Relaxed structures from a DFT study of F on O's site in ZrO2 (P21/c)

They can include metastable forms and reference structures, such as a clean host or a free molecule. Learned potentials proposed many of the starting structures, and made any amorphous part.

A periodic cell (1 F, 95 O and 48 Zr atoms, charge +1), relaxed in HSE06:
144
Lattice="-4.2653 -10.3944 -5.2491 4.2653 -10.3944 5.2491 -11.1837 5.1972 5.2491" pbc="T T T"
Zr -3.365 -10.178 -3.729
O -4.932 -9.064 -2.742
O -4.477 -11.735 -2.511
O -4.476 -6.53 -2.508
O -2.608 -14.692 -1.839
O -7.751 -9.489 -1.825
O -2.604 -9.505 -1.836
O -2.607 -4.296 -1.835
Zr -6.048 -10.624 -1.541
Zr -6.047 -5.417 -1.529
Zr -3.812 -13.219 -1.099
Zr -8.955 -8.008 -1.096
Zr -3.783 -8.009 -1.115
O -2.107 -17.289 -0.784
O -7.247 -12.103 -0.794
O -2.107 -12.097 -0.783
O -12.393 -6.908 -0.791
O -2.092 -6.902 -0.795
O -7.253 -6.88 -0.748
O -0.233 -19.527 -0.121
O -5.384 -14.327 -0.12
O -0.227 -14.325 -0.119
O -10.51 -9.123 -0.117
O -5.385 -9.12 -0.118
O -0.224 -9.133 -0.123
O -10.555 -3.916 -0.114
O -5.381 -3.942 -0.114
O -0.228 -3.933 -0.12
O -4.92 -11.653 0.115
O -4.905 -6.473 0.116
O -10.07 -6.437 0.128
O -3.047 -13.899 0.785
O -8.189 -8.659 0.816
O -3.05 -8.701 0.782
O -13.359 -3.482 0.794
O -8.201 -3.545 0.783
O -3.052 -3.501 0.795
Zr -6.411 -7.682 1.041
Zr -1.343 -17.975 1.099
Zr -6.487 -12.777 1.101
Zr -1.336 -12.786 1.1
Zr -11.647 -7.582 1.099
Zr -1.34 -7.582 1.102
Zr -6.5 -2.387 1.102
Zr -1.339 -2.382 1.097
Zr -11.668 -2.345 1.092
Zr -4.25 -15.377 1.526
Zr 0.894 -15.364 1.524
Zr -9.398 -10.173 1.534
Zr -4.22 -10.203 1.533
Zr 0.9 -10.179 1.525
Zr -4.251 -4.979 1.524
Zr 0.895 -4.979 1.528
Zr -9.524 -4.914 1.508
Zr -4.253 0.22 1.527
O -2.552 -16.504 1.849
O -7.685 -11.28 1.827
O -2.536 -11.308 1.849
O -12.833 -6.089 1.833
F -7.742 -6.108 1.793
O -2.562 -6.111 1.841
O -7.7 -0.912 1.841
O -2.547 -0.901 1.842
O -5.822 -14.265 2.509
O -0.674 -14.261 2.507
O -5.797 -9.088 2.496
O -0.673 -9.066 2.504
O -10.967 -9.05 2.508
O -5.848 -3.884 2.511
O -0.68 -3.869 2.505
O -10.993 -3.843 2.499
O -5.821 1.328 2.505
O -5.362 -16.933 2.75
O -10.513 -11.717 2.747
O -5.359 -11.742 2.743
O -0.208 -11.733 2.749
O -10.501 -6.512 2.74
O -5.47 -6.543 2.717
O -0.222 -6.534 2.745
O -10.517 -1.331 2.747
O -5.365 -1.344 2.747
O -8.641 -14.696 3.424
O -3.487 -14.693 3.407
O -8.636 -9.497 3.415
O -3.484 -9.503 3.419
O 1.662 -9.495 3.406
O -8.641 -4.321 3.375
O -3.513 -4.315 3.417
O -8.637 0.895 3.412
Zr -6.938 -15.815 3.717
Zr -12.087 -10.61 3.729
Zr -6.931 -10.617 3.72
Zr -1.775 -10.62 3.734
Zr -12.094 -5.428 3.737
Zr -1.789 -5.421 3.725
Zr -12.079 -0.211 3.726
Zr -6.931 -0.218 3.724
Zr -6.908 -5.368 3.794
Zr -4.689 -13.218 4.147
Zr -9.836 -8.009 4.148
Zr -4.693 -8.021 4.147
Zr -9.84 2.38 4.148
Zr -9.853 -13.208 4.152
Zr 0.458 -13.214 4.155
Zr 0.458 -8.017 4.15
Zr -9.834 -2.815 4.157
Zr -4.682 -2.807 4.154
O -8.118 -6.888 4.42
O -8.144 -12.087 4.456
O -2.992 -12.103 4.472
O 2.161 -12.094 4.465
O -3.003 -6.897 4.46
O -8.132 -1.706 4.463
O -6.263 -9.123 5.119
O -1.113 -9.132 5.13
O -6.263 -3.931 5.141
O -10.959 -11.657 5.37
O -5.809 -11.656 5.368
O -0.663 -11.664 5.378
O -10.955 -6.467 5.37
O -0.666 -6.464 5.369
O -5.8 -6.447 5.373
O -10.952 -1.269 5.372
O -5.807 -1.262 5.374
O -10.952 3.93 5.368
O -9.081 -8.679 6.031
O -3.936 -8.695 6.031
O 1.217 -8.7 6.036
O -9.071 -3.507 6.024
O -3.937 -3.486 6.045
O -9.081 1.699 6.038
Zr -7.373 -7.578 6.344
Zr -2.228 -7.583 6.347
Zr -7.38 -2.367 6.359
Zr -5.134 -10.177 6.775
Zr -5.127 -4.974 6.795
O -8.582 -11.27 7.083
O -8.57 -6.092 7.074
O -3.427 -6.096 7.089
O -8.583 -0.899 7.091
O -6.703 -9.056 7.749
O -6.703 -3.854 7.758
O -6.245 -6.53 7.994
Zr -7.819 -5.418 8.971

A periodic cell (1 F, 95 O and 48 Zr atoms, net moment 1 μB), relaxed in HSE06:
144
Lattice="-4.2653 -10.3944 -5.2491 4.2653 -10.3944 5.2491 -11.1837 5.1972 5.2491" pbc="T T T"
Zr -3.359 -10.174 -3.722
O -4.949 -9.063 -2.742
O -4.492 -11.743 -2.509
O -4.474 -6.534 -2.506
O -2.613 -14.7 -1.838
O -7.761 -9.49 -1.817
O -2.65 -9.54 -1.806
O -2.606 -4.297 -1.833
Zr -6.053 -10.62 -1.542
Zr -6.045 -5.416 -1.533
Zr -3.811 -13.218 -1.1
Zr -8.966 -7.995 -1.089
Zr -3.788 -8.016 -1.11
O -2.107 -17.29 -0.784
O -7.249 -12.103 -0.795
O -2.114 -12.118 -0.775
O -12.41 -6.899 -0.788
O -7.25 -6.886 -0.756
O -2.099 -6.909 -0.789
O -0.236 -19.523 -0.12
O -5.387 -14.327 -0.124
O -0.226 -14.328 -0.123
O -10.511 -9.127 -0.116
O -5.394 -9.119 -0.113
O -0.235 -9.133 -0.083
O -10.571 -3.907 -0.144
O -5.365 -3.941 -0.124
O -0.231 -3.93 -0.122
O -4.924 -11.651 0.114
O -4.911 -6.469 0.12
O -10.086 -6.436 0.113
O -8.152 -3.53 0.736
O -3.052 -13.9 0.789
O -3.062 -8.689 0.798
O -8.198 -8.648 0.827
O -13.354 -3.5 0.796
O -3.052 -3.494 0.797
Zr -6.421 -7.669 1.048
Zr -1.34 -17.976 1.099
Zr -6.486 -12.776 1.1
Zr -1.338 -12.788 1.098
Zr -11.641 -7.569 1.1
Zr -1.342 -7.584 1.104
Zr -11.604 -2.383 1.108
Zr -6.508 -2.39 1.084
Zr -1.339 -2.379 1.096
Zr -4.251 -15.378 1.522
Zr 0.916 -15.374 1.525
Zr -9.401 -10.175 1.535
Zr -4.226 -10.201 1.535
Zr 0.898 -10.173 1.528
Zr -4.253 -4.973 1.522
Zr 0.895 -4.976 1.523
Zr -9.552 -4.85 1.543
Zr -4.26 0.221 1.532
O -2.548 -16.505 1.844
O -7.685 -11.28 1.826
O -2.531 -11.294 1.838
O -12.85 -6.106 1.843
F -7.72 -6.07 1.781
O -2.563 -6.101 1.839
O -7.691 -0.895 1.833
O -2.552 -0.896 1.84
O -5.816 -14.264 2.5
O -0.668 -14.264 2.502
O -10.972 -9.061 2.504
O -5.802 -9.081 2.497
O -0.675 -9.061 2.519
O -5.848 -3.88 2.51
O -0.681 -3.873 2.499
O -5.826 1.337 2.507
O -11.146 -3.88 2.588
O -5.357 -16.929 2.742
O -10.512 -11.719 2.749
O -5.358 -11.739 2.735
O -0.206 -11.731 2.746
O -10.514 -6.536 2.743
O -5.465 -6.54 2.72
O -0.225 -6.535 2.745
O -10.504 -1.3 2.755
O -5.363 -1.338 2.752
O -8.642 -14.696 3.42
O -3.48 -14.697 3.392
O -8.642 -9.502 3.418
O -3.489 -9.503 3.423
O 1.661 -9.493 3.409
O -8.653 -4.317 3.388
O -3.513 -4.31 3.417
O -8.635 0.902 3.411
Zr -6.932 -15.817 3.727
Zr -12.084 -10.612 3.728
Zr -6.934 -10.625 3.727
Zr -1.77 -10.613 3.731
Zr -12.086 -5.429 3.744
Zr -1.79 -5.418 3.72
Zr -12.082 -0.221 3.721
Zr -6.936 -0.22 3.723
Zr -6.914 -5.366 3.787
Zr -4.677 -13.218 4.145
Zr 0.459 -13.21 4.15
Zr -9.843 -8.01 4.141
Zr -4.698 -8.02 4.147
Zr -9.852 -2.815 4.141
Zr -9.843 2.381 4.15
Zr -9.836 -13.208 4.167
Zr 0.456 -8.015 4.155
Zr -4.688 -2.804 4.152
O -2.976 -12.098 4.444
O -8.12 -6.889 4.413
O -8.135 -12.088 4.462
O 2.164 -12.093 4.461
O -3.004 -6.895 4.455
O -8.137 -1.701 4.46
O -6.267 -9.121 5.119
O -1.118 -9.127 5.136
O -6.266 -3.93 5.139
O -10.957 -11.658 5.372
O -0.654 -11.655 5.37
O -5.779 -11.648 5.356
O -10.954 -6.468 5.374
O -0.668 -6.464 5.364
O -5.804 -6.444 5.371
O -10.959 -1.267 5.374
O -5.808 -1.265 5.376
O -10.956 3.934 5.369
O -9.081 -8.674 6.033
O -3.941 -8.685 6.031
O 1.213 -8.697 6.04
O -9.071 -3.508 6.024
O -3.938 -3.485 6.043
O -9.081 1.694 6.036
Zr -7.374 -7.575 6.343
Zr -2.231 -7.579 6.347
Zr -7.386 -2.37 6.357
Zr -5.135 -10.178 6.775
Zr -5.127 -4.971 6.797
O -8.565 -11.27 7.086
O -8.569 -6.088 7.073
O -3.427 -6.094 7.087
O -8.585 -0.902 7.091
O -6.703 -9.046 7.748
O -6.704 -3.854 7.758
O -6.245 -6.524 7.994
Zr -7.815 -5.412 8.972

A periodic cell (1 F, 95 O and 48 Zr atoms, charge +1), relaxed in DD-r2SCAN (20.6% exact exchange):
144
Lattice="-4.2734 -10.3983 -5.2344 4.2734 -10.3983 5.2344 -11.1317 5.1992 5.2344" pbc="T T T"
Zr -3.37 -10.186 -3.719
O -4.936 -9.064 -2.728
O -4.466 -11.74 -2.51
O -4.465 -6.534 -2.507
O -2.626 -14.723 -1.812
O -7.754 -9.515 -1.796
O -2.623 -9.534 -1.809
O -2.624 -4.322 -1.809
Zr -6.034 -10.621 -1.536
Zr -6.034 -5.412 -1.526
Zr -3.807 -13.218 -1.097
Zr -8.936 -8.004 -1.092
Zr -3.778 -8.007 -1.112
O -2.084 -17.32 -0.804
O -7.21 -12.133 -0.814
O -2.084 -12.127 -0.805
O -12.341 -6.936 -0.811
O -7.221 -6.903 -0.765
O -2.07 -6.929 -0.815
O -0.239 -19.536 -0.114
O -5.376 -14.334 -0.113
O -0.234 -14.332 -0.113
O -10.487 -9.128 -0.11
O -5.376 -9.127 -0.111
O -0.231 -9.138 -0.117
O -10.532 -3.92 -0.107
O -5.373 -3.944 -0.109
O -0.235 -3.936 -0.114
O -4.898 -11.655 0.108
O -4.886 -6.472 0.111
O -10.032 -6.436 0.121
O -3.053 -13.878 0.803
O -3.056 -8.678 0.801
O -8.183 -8.63 0.841
O -13.336 -3.457 0.814
O -8.188 -3.525 0.798
O -3.058 -3.476 0.815
Zr -6.392 -7.685 1.044
Zr -1.332 -17.986 1.095
Zr -6.463 -12.786 1.097
Zr -1.327 -12.795 1.096
Zr -11.607 -7.589 1.096
Zr -1.33 -7.589 1.098
Zr -11.629 -2.351 1.09
Zr -6.475 -2.392 1.098
Zr -1.33 -2.387 1.094
Zr -4.233 -15.387 1.521
Zr 0.897 -15.374 1.519
Zr -9.366 -10.181 1.529
Zr -4.204 -10.21 1.527
Zr 0.902 -10.187 1.521
Zr -4.235 -4.985 1.52
Zr 0.897 -4.985 1.523
Zr -9.492 -4.921 1.505
Zr -4.235 0.216 1.523
O -2.519 -16.485 1.822
O -7.636 -11.256 1.799
O -2.503 -11.284 1.82
O -12.769 -6.063 1.805
F -7.69 -6.078 1.767
O -2.529 -6.086 1.814
O -7.654 -0.888 1.815
O -2.515 -0.875 1.816
O -5.803 -14.267 2.508
O -0.669 -14.263 2.505
O -10.934 -9.05 2.507
O -5.779 -9.087 2.496
O -0.668 -9.065 2.503
O -5.829 -3.882 2.508
O -0.676 -3.867 2.504
O -10.958 -3.844 2.499
O -5.802 1.332 2.504
O -5.329 -16.941 2.735
O -10.464 -11.723 2.733
O -5.325 -11.747 2.729
O -0.189 -11.738 2.735
O -10.452 -6.517 2.726
O -5.436 -6.544 2.704
O -0.203 -6.537 2.731
O -10.468 -1.333 2.733
O -5.331 -1.346 2.733
O -8.622 -14.727 3.436
O -3.481 -14.72 3.416
O -8.617 -9.527 3.429
O -3.478 -9.53 3.429
O 1.653 -9.522 3.417
O -8.617 -4.342 3.382
O -3.509 -4.342 3.43
O -8.617 0.87 3.424
Zr -6.902 -15.815 3.707
Zr -12.036 -10.608 3.718
Zr -6.895 -10.615 3.71
Zr -1.755 -10.617 3.723
Zr -12.043 -5.424 3.727
Zr -1.768 -5.417 3.714
Zr -12.028 -0.205 3.715
Zr -6.895 -0.213 3.714
Zr -6.874 -5.365 3.782
Zr -9.809 -13.207 4.14
Zr -4.661 -13.217 4.134
Zr 0.472 -13.212 4.143
Zr -9.793 -8.007 4.135
Zr -4.666 -8.017 4.136
Zr 0.472 -8.014 4.139
Zr -9.792 -2.809 4.145
Zr -4.654 -2.803 4.142
Zr -9.797 2.387 4.137
O -8.084 -12.119 4.421
O -2.949 -12.129 4.438
O 2.191 -12.123 4.431
O -8.06 -6.914 4.384
O -2.958 -6.924 4.426
O -8.073 -1.73 4.429
O -6.232 -9.129 5.111
O -1.097 -9.137 5.122
O -6.232 -3.934 5.134
O -10.899 -11.658 5.349
O -5.763 -11.658 5.347
O -10.896 -6.466 5.348
O -0.636 -6.464 5.347
O -10.892 3.935 5.346
O -0.632 -11.665 5.356
O -5.755 -6.448 5.351
O -10.892 -1.267 5.351
O -5.761 -1.26 5.353
O -9.049 -8.656 6.035
O -3.92 -8.673 6.036
O 1.22 -8.678 6.041
O -9.04 -3.483 6.028
O -9.05 1.727 6.043
O -3.92 -3.461 6.05
Zr -7.325 -7.585 6.326
Zr -2.195 -7.59 6.329
Zr -7.332 -2.372 6.341
Zr -5.094 -10.186 6.756
Zr -5.087 -4.98 6.775
O -8.51 -11.247 7.04
O -8.5 -6.069 7.032
O -3.371 -6.072 7.047
O -8.513 -0.873 7.049
O -6.661 -9.057 7.733
O -6.661 -3.853 7.742
O -6.189 -6.534 7.965
Zr -7.76 -5.413 8.945

A periodic cell (1 F, 95 O and 48 Zr atoms, net moment 1 μB), relaxed in DD-r2SCAN (20.6% exact exchange):
144
Lattice="-4.2734 -10.3983 -5.2344 4.2734 -10.3983 5.2344 -11.1317 5.1992 5.2344" pbc="T T T"
Zr -3.364 -10.182 -3.711
O -4.951 -9.062 -2.729
O -4.48 -11.748 -2.51
O -4.461 -6.537 -2.506
O -2.629 -14.731 -1.811
O -2.669 -9.569 -1.777
O -7.762 -9.516 -1.789
O -2.621 -4.323 -1.808
Zr -6.039 -10.617 -1.537
Zr -6.03 -5.412 -1.53
Zr -3.805 -13.217 -1.099
Zr -8.947 -7.99 -1.085
Zr -3.782 -8.013 -1.107
O -2.084 -17.321 -0.805
O -7.211 -12.132 -0.816
O -2.092 -12.149 -0.796
O -12.359 -6.926 -0.808
O -7.218 -6.907 -0.773
O -2.076 -6.936 -0.81
O -0.241 -19.533 -0.115
O -5.378 -14.334 -0.119
O -0.231 -14.336 -0.117
O -10.488 -9.133 -0.109
O -5.385 -9.125 -0.107
O -0.24 -9.14 -0.075
O -10.548 -3.91 -0.144
O -5.354 -3.944 -0.121
O -0.236 -3.934 -0.116
O -4.9 -11.653 0.107
O -4.891 -6.468 0.114
O -10.051 -6.437 0.103
O -8.126 -3.516 0.739
O -3.057 -13.879 0.806
O -3.068 -8.664 0.817
O -13.328 -3.476 0.814
O -3.056 -3.469 0.815
O -8.191 -8.619 0.851
Zr -6.402 -7.671 1.05
Zr -1.329 -17.987 1.095
Zr -6.461 -12.785 1.096
Zr -1.328 -12.798 1.094
Zr -11.6 -7.575 1.097
Zr -1.331 -7.591 1.101
Zr -11.561 -2.391 1.105
Zr -6.481 -2.395 1.078
Zr -1.329 -2.383 1.092
Zr -4.233 -15.388 1.515
Zr 0.92 -15.385 1.518
Zr -9.368 -10.182 1.53
Zr -4.21 -10.207 1.528
Zr 0.901 -10.182 1.524
Zr -4.235 -4.979 1.517
Zr 0.899 -4.982 1.519
Zr -9.518 -4.853 1.54
Zr -4.241 0.217 1.528
O -2.514 -16.486 1.815
O -7.636 -11.256 1.797
O -2.496 -11.27 1.807
O -12.789 -6.082 1.817
O -2.528 -6.077 1.811
F -7.667 -6.04 1.756
O -7.644 -0.873 1.807
O -2.519 -0.87 1.813
O -5.795 -14.267 2.496
O -0.661 -14.266 2.499
O -10.938 -9.062 2.502
O -5.783 -9.079 2.496
O -0.668 -9.06 2.518
O -5.826 -3.877 2.506
O -0.675 -3.87 2.498
O -5.806 1.341 2.506
O -11.114 -3.873 2.592
O -5.323 -16.937 2.726
O -10.462 -11.725 2.734
O -5.324 -11.743 2.721
O -0.187 -11.737 2.732
O -10.47 -6.541 2.732
O -5.429 -6.54 2.707
O -0.204 -6.538 2.73
O -10.454 -1.306 2.742
O -5.328 -1.339 2.737
O -8.621 -14.726 3.429
O -3.47 -14.724 3.396
O -8.62 -9.53 3.429
O -3.482 -9.53 3.432
O 1.653 -9.522 3.421
O -8.627 -4.331 3.397
O -3.508 -4.337 3.428
O -8.613 0.878 3.421
Zr -6.895 -15.817 3.714
Zr -12.032 -10.61 3.716
Zr -6.897 -10.623 3.716
Zr -1.749 -10.61 3.719
Zr -12.038 -5.426 3.736
Zr -1.769 -5.414 3.709
Zr -12.03 -0.214 3.71
Zr -6.899 -0.215 3.713
Zr -6.88 -5.363 3.773
Zr -4.646 -13.22 4.13
Zr 0.475 -13.209 4.136
Zr -9.8 -8.007 4.128
Zr -4.669 -8.016 4.134
Zr 0.471 -8.012 4.142
Zr -9.81 -2.81 4.133
Zr -4.658 -2.8 4.139
Zr -9.798 2.387 4.138
Zr -9.79 -13.208 4.154
O -8.075 -12.117 4.427
O -2.93 -12.124 4.407
O 2.195 -12.121 4.426
O -8.063 -6.913 4.377
O -2.958 -6.923 4.419
O -8.079 -1.725 4.428
O -6.235 -9.128 5.11
O -1.101 -9.132 5.127
O -6.234 -3.933 5.13
O -10.896 -11.66 5.35
O -5.733 -11.652 5.336
O -0.622 -11.656 5.348
O -0.636 -6.464 5.341
O -5.758 -6.445 5.347
O -10.895 3.939 5.347
O -10.894 -6.468 5.353
O -10.899 -1.265 5.352
O -5.761 -1.263 5.354
O -9.047 -8.653 6.035
O -3.923 -8.664 6.034
O 1.217 -8.675 6.043
O -9.039 -3.483 6.029
O -3.92 -3.46 6.047
O -9.048 1.72 6.04
Zr -7.326 -7.583 6.325
Zr -2.198 -7.587 6.328
Zr -7.337 -2.375 6.338
Zr -5.093 -10.186 6.755
Zr -5.087 -4.978 6.775
O -8.492 -11.251 7.043
O -8.498 -6.065 7.03
O -3.371 -6.071 7.043
O -8.514 -0.877 7.049
O -6.66 -9.048 7.732
O -6.661 -3.853 7.741
O -6.189 -6.53 7.964
Zr -7.755 -5.408 8.946

A periodic cell (1 F, 95 O and 48 Zr atoms, charge +1), relaxed in r2SCAN:
144
Lattice="-4.2817 -10.4501 -5.2588 4.2817 -10.4501 5.2588 -11.1779 5.2251 5.2588" pbc="T T T"
Zr -3.38 -10.232 -3.738
O -4.954 -9.108 -2.741
O -4.476 -11.8 -2.52
O -4.474 -6.567 -2.517
O -2.633 -14.799 -1.815
O -7.779 -9.567 -1.8
O -2.63 -9.585 -1.812
O -2.631 -4.347 -1.813
Zr -6.052 -10.679 -1.541
Zr -6.051 -5.444 -1.53
Zr -3.821 -13.289 -1.104
Zr -3.791 -8.051 -1.119
Zr -8.968 -8.048 -1.1
O -2.09 -17.41 -0.812
O -7.235 -12.196 -0.822
O -2.09 -12.191 -0.813
O -12.384 -6.973 -0.819
O -2.076 -6.966 -0.824
O -7.244 -6.943 -0.776
O -0.243 -19.634 -0.116
O -5.399 -14.407 -0.115
O -0.238 -14.404 -0.115
O -10.527 -9.174 -0.112
O -5.398 -9.173 -0.113
O -0.235 -9.185 -0.119
O -5.395 -3.964 -0.111
O -0.239 -3.956 -0.115
O -10.574 -3.939 -0.11
O -4.912 -11.712 0.109
O -10.064 -6.467 0.122
O -4.9 -6.503 0.112
O -3.066 -13.943 0.812
O -8.214 -8.67 0.849
O -3.068 -8.717 0.81
O -13.385 -3.471 0.823
O -8.219 -3.538 0.807
O -3.07 -3.49 0.823
Zr -1.336 -18.071 1.103
Zr -1.33 -12.854 1.103
Zr -6.485 -12.845 1.105
Zr -6.413 -7.721 1.05
Zr -11.648 -7.622 1.103
Zr -1.334 -7.622 1.105
Zr -11.67 -2.358 1.097
Zr -6.498 -2.4 1.105
Zr -1.334 -2.394 1.101
Zr -4.252 -15.458 1.526
Zr 0.896 -15.446 1.523
Zr -4.222 -10.256 1.533
Zr -9.403 -10.227 1.534
Zr 0.902 -10.233 1.526
Zr -4.253 -5.006 1.525
Zr 0.896 -5.005 1.528
Zr -9.53 -4.941 1.51
Zr -4.255 0.221 1.528
O -2.53 -16.563 1.825
O -7.666 -11.31 1.802
O -2.514 -11.337 1.824
O -12.817 -6.09 1.809
F -7.717 -6.103 1.769
O -2.539 -6.113 1.818
O -7.683 -0.889 1.819
O -2.526 -0.877 1.82
O -5.831 -14.337 2.518
O -0.678 -14.333 2.516
O -10.979 -9.095 2.518
O -5.806 -9.133 2.506
O -0.677 -9.11 2.513
O -11.004 -3.862 2.509
O -5.856 -3.901 2.519
O -0.685 -3.886 2.514
O -5.829 1.339 2.515
O -5.348 -17.026 2.749
O -10.501 -11.782 2.747
O -5.344 -11.807 2.743
O -0.19 -11.798 2.749
O -5.455 -6.579 2.717
O -0.203 -6.571 2.745
O -10.489 -6.55 2.74
O -5.351 -1.354 2.747
O -10.506 -1.341 2.747
O -3.498 -14.798 3.437
O -8.652 -9.578 3.449
O 1.654 -9.573 3.439
O -8.652 -4.366 3.403
O -8.652 0.872 3.445
O -8.658 -14.803 3.457
O -3.496 -9.581 3.45
O -3.526 -4.367 3.45
Zr -6.93 -15.898 3.726
Zr -12.081 -10.666 3.737
Zr -6.923 -10.673 3.729
Zr -1.764 -10.675 3.743
Zr -12.089 -5.456 3.746
Zr -1.777 -5.448 3.734
Zr -12.074 -0.21 3.735
Zr -6.923 -0.218 3.733
Zr -6.901 -5.397 3.8
Zr -9.852 -13.278 4.158
Zr -4.685 -13.287 4.152
Zr 0.467 -13.283 4.16
Zr -9.834 -8.05 4.152
Zr -4.689 -8.062 4.153
Zr 0.467 -8.059 4.156
Zr -9.833 -2.828 4.162
Zr -4.678 -2.822 4.159
Zr -9.839 2.394 4.154
O -8.118 -12.182 4.437
O 2.193 -12.186 4.447
O -8.095 -6.951 4.401
O -2.974 -6.962 4.442
O -8.108 -1.742 4.445
O -2.965 -12.193 4.453
O -6.264 -9.175 5.134
O -1.111 -9.183 5.145
O -6.265 -3.954 5.157
O -10.941 -11.715 5.375
O -5.787 -11.716 5.373
O -0.638 -11.722 5.382
O -10.938 -6.498 5.374
O -5.779 -6.48 5.378
O -0.641 -6.495 5.373
O -10.934 -1.272 5.377
O -5.785 -1.265 5.379
O -10.934 3.955 5.372
O -9.089 -8.697 6.067
O -3.941 -8.713 6.069
O 1.216 -8.718 6.074
O -9.08 -3.496 6.061
O -3.942 -3.475 6.083
O -9.09 1.739 6.076
Zr -7.358 -7.618 6.358
Zr -2.209 -7.623 6.36
Zr -7.365 -2.379 6.373
Zr -5.123 -10.232 6.785
Zr -5.116 -5 6.804
O -8.549 -11.299 7.068
O -8.539 -6.096 7.061
O -3.392 -6.099 7.075
O -8.552 -0.874 7.077
O -6.697 -9.101 7.768
O -6.699 -3.871 7.777
O -6.218 -6.567 8.004
Zr -7.798 -5.445 8.989

The perfect supercell (96 O and 48 Zr atoms), relaxed in HSEsol:
144
Lattice="-4.2413 -10.3586 -5.1965 4.2413 -10.3586 5.1965 -11.0873 5.1793 5.1965" pbc="T T T"
Zr -3.351 -10.142 -3.684
O -4.913 -9.025 -2.704
O -4.439 -11.692 -2.491
O -4.439 -6.513 -2.491
O -2.614 -14.683 -1.783
O -7.724 -9.504 -1.783
O -2.614 -9.504 -1.783
O -2.614 -4.324 -1.783
Zr -6 -10.575 -1.511
Zr -6 -5.396 -1.511
Zr -3.786 -13.165 -1.086
Zr -8.895 -7.985 -1.086
Zr -3.786 -7.985 -1.086
O -2.062 -17.273 -0.814
O -7.171 -12.093 -0.814
O -2.062 -12.093 -0.814
O -12.281 -6.914 -0.814
O -7.171 -6.914 -0.814
O -2.062 -6.914 -0.814
O -0.238 -19.461 -0.106
O -5.347 -14.281 -0.106
O -0.238 -14.281 -0.106
O -10.457 -9.102 -0.106
O -5.347 -9.102 -0.106
O -0.238 -9.102 -0.106
O -10.457 -3.923 -0.106
O -5.347 -3.923 -0.106
O -0.238 -3.923 -0.106
O -4.873 -11.615 0.107
O -9.982 -6.435 0.107
O -4.873 -6.435 0.107
O -3.048 -13.803 0.815
O -8.158 -8.624 0.815
O -3.049 -8.623 0.815
O -13.268 -3.444 0.815
O -8.158 -3.444 0.815
O -3.048 -3.444 0.815
Zr -1.325 -17.911 1.087
Zr -6.434 -12.732 1.087
Zr -1.325 -12.732 1.087
Zr -11.544 -7.552 1.087
Zr -6.434 -7.552 1.087
Zr -1.325 -7.552 1.087
Zr -11.544 -2.373 1.087
Zr -6.434 -2.373 1.087
Zr -1.325 -2.373 1.087
Zr -4.22 -15.321 1.512
Zr 0.89 -15.321 1.512
Zr -9.329 -10.142 1.512
Zr -4.22 -10.142 1.512
Zr 0.89 -10.142 1.512
Zr -9.329 -4.963 1.512
Zr -4.22 -4.963 1.512
Zr 0.89 -4.963 1.512
Zr -4.22 0.217 1.512
O -2.496 -16.392 1.784
O -7.605 -11.213 1.784
O -2.496 -11.213 1.784
O -12.715 -6.034 1.784
O -7.605 -6.034 1.784
O -2.496 -6.034 1.784
O -7.605 -0.854 1.784
O -2.496 -0.854 1.784
O -5.781 -14.204 2.493
O -0.672 -14.204 2.493
O -10.891 -9.025 2.493
O -5.781 -9.025 2.493
O -0.672 -9.025 2.493
O -10.891 -3.846 2.493
O -5.781 -3.846 2.493
O -0.671 -3.846 2.493
O -5.781 1.334 2.493
O -5.307 -16.871 2.705
O -10.417 -11.692 2.705
O -5.307 -11.692 2.705
O -0.197 -11.692 2.705
O -10.416 -6.513 2.705
O -5.307 -6.513 2.705
O -0.197 -6.513 2.705
O -10.417 -1.333 2.705
O -5.307 -1.333 2.705
O -8.592 -14.683 3.413
O -3.483 -14.683 3.413
O -8.592 -9.504 3.413
O -3.483 -9.504 3.414
O 1.627 -9.504 3.413
O -8.592 -4.324 3.413
O -3.483 -4.324 3.413
O -8.592 0.855 3.413
Zr -6.868 -15.754 3.685
Zr -11.978 -10.575 3.685
Zr -6.868 -10.575 3.685
Zr -1.759 -10.575 3.685
Zr -11.978 -5.396 3.685
Zr -6.868 -5.396 3.685
Zr -1.759 -5.396 3.685
Zr -11.978 -0.216 3.685
Zr -6.868 -0.216 3.685
Zr -9.763 -13.164 4.111
Zr -4.654 -13.164 4.111
Zr 0.456 -13.164 4.111
Zr -9.763 -7.985 4.111
Zr -4.654 -7.985 4.111
Zr 0.456 -7.985 4.111
Zr -9.763 -2.806 4.111
Zr -4.654 -2.806 4.111
Zr -9.763 2.373 4.111
O -8.04 -12.093 4.383
O -2.93 -12.093 4.383
O 2.179 -12.093 4.383
O -8.04 -6.914 4.383
O -2.93 -6.914 4.383
O -8.04 -1.735 4.383
O -6.215 -9.102 5.091
O -1.106 -9.102 5.091
O -6.215 -3.923 5.091
O -10.85 -11.615 5.303
O -5.741 -11.615 5.303
O -0.631 -11.615 5.303
O -10.85 -6.435 5.303
O -5.741 -6.435 5.303
O -0.631 -6.435 5.303
O -10.85 -1.256 5.303
O -5.741 -1.256 5.303
O -10.85 3.923 5.303
O -9.026 -8.624 6.012
O -3.917 -8.623 6.012
O 1.193 -8.623 6.012
O -9.026 -3.444 6.012
O -3.917 -3.444 6.012
O -9.026 1.735 6.012
Zr -7.303 -7.552 6.284
Zr -2.193 -7.552 6.283
Zr -7.303 -2.373 6.283
Zr -5.088 -10.142 6.709
Zr -5.088 -4.963 6.709
O -8.474 -11.213 6.981
O -8.474 -6.034 6.981
O -3.364 -6.034 6.981
O -8.474 -0.855 6.981
O -6.649 -9.025 7.689
O -6.649 -3.846 7.689
O -6.175 -6.513 7.901
Zr -7.737 -5.396 8.882
